Relaxed structures from a DFT study of CCHCHCHO adsorbed on W(110)

They can include metastable forms and reference structures, such as a clean host or a free molecule. Learned potentials proposed many of the starting structures, and made any amorphous part.

A slab (C4H3OW64), relaxed in rev-vdW-DF2 with the first 32 atoms held:
72
Lattice="10.9878 0 0 -3.6626 10.3594 0 0 0 22.5" pbc="T T F"
W 0 0 6
W 2.747 0 6
W 5.494 0 6
W 8.241 0 6
W -0.916 2.59 6
W 1.831 2.59 6
W 4.578 2.59 6
W 7.325 2.59 6
W -1.831 5.18 6
W 0.916 5.18 6
W 3.663 5.18 6
W 6.41 5.18 6
W -2.747 7.769 6
W 0 7.769 6
W 2.747 7.769 6
W 5.494 7.769 6
W 0.916 1.295 8.243
W 3.663 1.295 8.243
W 6.41 1.295 8.243
W 9.156 1.295 8.243
W 0 3.885 8.243
W 2.747 3.885 8.243
W 5.494 3.885 8.243
W 8.241 3.885 8.243
W -0.916 6.475 8.243
W 1.831 6.475 8.243
W 4.578 6.475 8.243
W 7.325 6.475 8.243
W -1.831 9.064 8.243
W 0.916 9.064 8.243
W 3.663 9.064 8.243
W 6.41 9.064 8.243
W 2.748 0.005 10.484
W 5.49 0.004 10.494
W 1.82 2.6 10.497
W 4.57 2.596 10.493
W 7.315 2.572 10.465
W 10.055 2.571 10.468
W -1.815 5.174 10.526
W 0.914 5.196 10.497
W 3.656 5.192 10.501
W 6.424 5.167 10.505
W -2.732 7.756 10.498
W 0.027 7.78 10.478
W 2.771 7.787 10.46
W 5.506 7.757 10.484
W -3.66 10.35 10.476
W 4.583 10.354 10.489
W 6.409 1.29 12.639
W 9.158 1.268 12.626
W 3.666 9.045 12.64
W 6.438 9.043 12.648
W -1.819 9.108 12.634
W 0.92 9.055 12.636
W 0.919 1.276 12.659
W 3.661 1.308 12.665
W 0 3.796 12.728
W 8.236 3.827 12.728
W 2.784 3.859 12.677
W 5.474 3.885 12.654
W -0.898 6.523 12.741
W 1.825 6.46 12.738
W 4.583 6.461 12.655
W 7.329 6.526 12.707
C 0.585 5.496 14.039
O 8.661 6.136 14.3
C 8.524 4.785 14.731
C 0.125 4.464 14.91
C -1.248 4.037 14.975
H 9.572 3.117 15.543
H 0.826 3.913 15.549
H 7.731 4.685 15.481

A slab (C4H3OW64), relaxed in rev-vdW-DF2 with the first 32 atoms held:
72
Lattice="10.9878 0 0 -3.6626 10.3594 0 0 0 22.5" pbc="T T F"
W 0 0 6
W 2.747 0 6
W 5.494 0 6
W 8.241 0 6
W -0.916 2.59 6
W 1.831 2.59 6
W 4.578 2.59 6
W 7.325 2.59 6
W -1.831 5.18 6
W 0.916 5.18 6
W 3.663 5.18 6
W 6.41 5.18 6
W -2.747 7.769 6
W 0 7.769 6
W 2.747 7.769 6
W 5.494 7.769 6
W 0.916 1.295 8.243
W 3.663 1.295 8.243
W 6.41 1.295 8.243
W 9.156 1.295 8.243
W 0 3.885 8.243
W 2.747 3.885 8.243
W 5.494 3.885 8.243
W 8.241 3.885 8.243
W -0.916 6.475 8.243
W 1.831 6.475 8.243
W 4.578 6.475 8.243
W 7.325 6.475 8.243
W -1.831 9.064 8.243
W 0.916 9.064 8.243
W 3.663 9.064 8.243
W 6.41 9.064 8.243
W 2.775 0.013 10.469
W 5.518 0.003 10.476
W -0.911 2.586 10.48
W 1.828 2.597 10.479
W 4.58 2.597 10.492
W 7.331 2.579 10.49
W 0.896 5.198 10.499
W 3.647 5.188 10.489
W 6.39 5.156 10.461
W 9.135 5.163 10.466
W -2.739 7.764 10.515
W -0.008 7.786 10.522
W 2.743 7.774 10.495
W 5.501 7.765 10.496
W -3.645 10.35 10.499
W 4.6 10.349 10.495
W 0.937 1.307 12.642
W 3.687 1.349 12.62
W 8.238 3.842 12.631
W 5.503 3.887 12.641
W 4.56 6.473 12.644
W 6.424 1.29 12.651
W 9.179 1.28 12.658
W -0.014 3.876 12.652
W 2.733 3.902 12.652
W 7.288 6.441 12.652
W 1.814 6.477 12.683
W 0.968 9.101 12.69
W 3.69 9.057 12.657
W -1.78 9.161 12.723
W -0.909 6.348 12.804
W 6.435 9.049 12.77
C 7.86 8.101 13.984
O -0.318 8.888 14.346
C -0.104 7.548 14.696
C 8.374 7.002 14.751
C -1.219 6.723 15.039
H 7.69 6.372 15.345
H 0.824 7.387 15.26
H -1.007 5.861 15.674

A slab (C4H3OW64), relaxed in rev-vdW-DF2 with the first 32 atoms held:
72
Lattice="10.9878 0 0 -3.6626 10.3594 0 0 0 22.5" pbc="T T F"
W 0 0 6
W 2.747 0 6
W 5.494 0 6
W 8.241 0 6
W -0.916 2.59 6
W 1.831 2.59 6
W 4.578 2.59 6
W 7.325 2.59 6
W -1.831 5.18 6
W 0.916 5.18 6
W 3.663 5.18 6
W 6.41 5.18 6
W -2.747 7.769 6
W 0 7.769 6
W 2.747 7.769 6
W 5.494 7.769 6
W 0.916 1.295 8.243
W 3.663 1.295 8.243
W 6.41 1.295 8.243
W 9.156 1.295 8.243
W 0 3.885 8.243
W 2.747 3.885 8.243
W 5.494 3.885 8.243
W 8.241 3.885 8.243
W -0.916 6.475 8.243
W 1.831 6.475 8.243
W 4.578 6.475 8.243
W 7.325 6.475 8.243
W -1.831 9.064 8.243
W 0.916 9.064 8.243
W 3.663 9.064 8.243
W 6.41 9.064 8.243
W 2.739 0.002 10.502
W 5.472 0.025 10.505
W 8.229 0.002 10.485
W -0.91 2.592 10.499
W 1.846 2.592 10.504
W 4.571 2.607 10.492
W 7.33 2.591 10.494
W -1.815 5.164 10.498
W 0.925 5.172 10.496
W 3.681 5.2 10.464
W 6.414 5.172 10.496
W 8.229 7.746 10.46
W -0.013 7.772 10.491
W 2.744 7.78 10.48
W 5.494 7.773 10.492
W 7.307 10.325 10.464
W 0.818 1.252 12.608
W 5.498 3.9 12.643
W -0.883 6.454 12.642
W 1.841 6.514 12.633
W 4.581 6.485 12.648
W 7.338 6.482 12.645
W 6.407 9.056 12.643
W 6.412 1.308 12.653
W 9.131 1.287 12.659
W 0.017 3.91 12.745
W 8.273 3.883 12.662
W 2.786 3.963 12.679
W 0.954 9.039 12.682
W -1.825 9.061 12.739
W 3.66 9.072 12.658
W 3.645 1.338 12.828
C -0.531 9.892 14.06
O 1.55 3.471 14.337
C 1.935 2.106 14.355
H 1.024 1.439 14.654
C 3.641 0.45 15.03
C 3.138 1.766 15.096
H 4.517 0.197 15.638
H 3.606 2.53 15.721

A slab (C4H3OW64), relaxed in rev-vdW-DF2 with the first 32 atoms held:
72
Lattice="10.9878 0 0 -3.6626 10.3594 0 0 0 22.5" pbc="T T F"
W 0 0 6
W 2.747 0 6
W 5.494 0 6
W 8.241 0 6
W -0.916 2.59 6
W 1.831 2.59 6
W 4.578 2.59 6
W 7.325 2.59 6
W -1.831 5.18 6
W 0.916 5.18 6
W 3.663 5.18 6
W 6.41 5.18 6
W -2.747 7.769 6
W 0 7.769 6
W 2.747 7.769 6
W 5.494 7.769 6
W 0.916 1.295 8.243
W 3.663 1.295 8.243
W 6.41 1.295 8.243
W 9.156 1.295 8.243
W 0 3.885 8.243
W 2.747 3.885 8.243
W 5.494 3.885 8.243
W 8.241 3.885 8.243
W -0.916 6.475 8.243
W 1.831 6.475 8.243
W 4.578 6.475 8.243
W 7.325 6.475 8.243
W -1.831 9.064 8.243
W 0.916 9.064 8.243
W 3.663 9.064 8.243
W 6.41 9.064 8.243
W 2.738 0.006 10.493
W 5.489 0.002 10.494
W 10.974 0.002 10.501
W 1.818 2.597 10.497
W 4.574 2.587 10.484
W 7.324 2.561 10.478
W 10.057 2.586 10.497
W -1.821 5.166 10.526
W 0.927 5.202 10.468
W 3.672 5.18 10.476
W 6.427 5.17 10.498
W -2.73 7.76 10.505
W 0.014 7.785 10.465
W 2.754 7.767 10.489
W 5.51 7.763 10.484
W 4.57 10.331 10.46
W 6.42 1.294 12.636
W 5.457 3.859 12.634
W 1.857 6.482 12.626
W 4.608 6.456 12.648
W 0.921 9.067 12.639
W 3.682 9.067 12.64
W 0.952 1.269 12.677
W 3.65 1.292 12.665
W 9.167 1.305 12.737
W 0.084 3.914 12.727
W 2.766 3.888 12.658
W 8.201 3.852 12.741
W -0.863 6.499 12.727
W 7.279 6.454 12.707
W -1.839 9.083 12.654
W 6.424 9.064 12.655
C 9.666 2.794 14.038
O 8.095 5.328 14.297
C -1.665 5.906 14.732
C -0.503 3.572 14.91
C -0.556 5.008 14.976
H 0.25 3.095 15.549
H 0.255 5.472 15.545
H -1.836 6.685 15.484
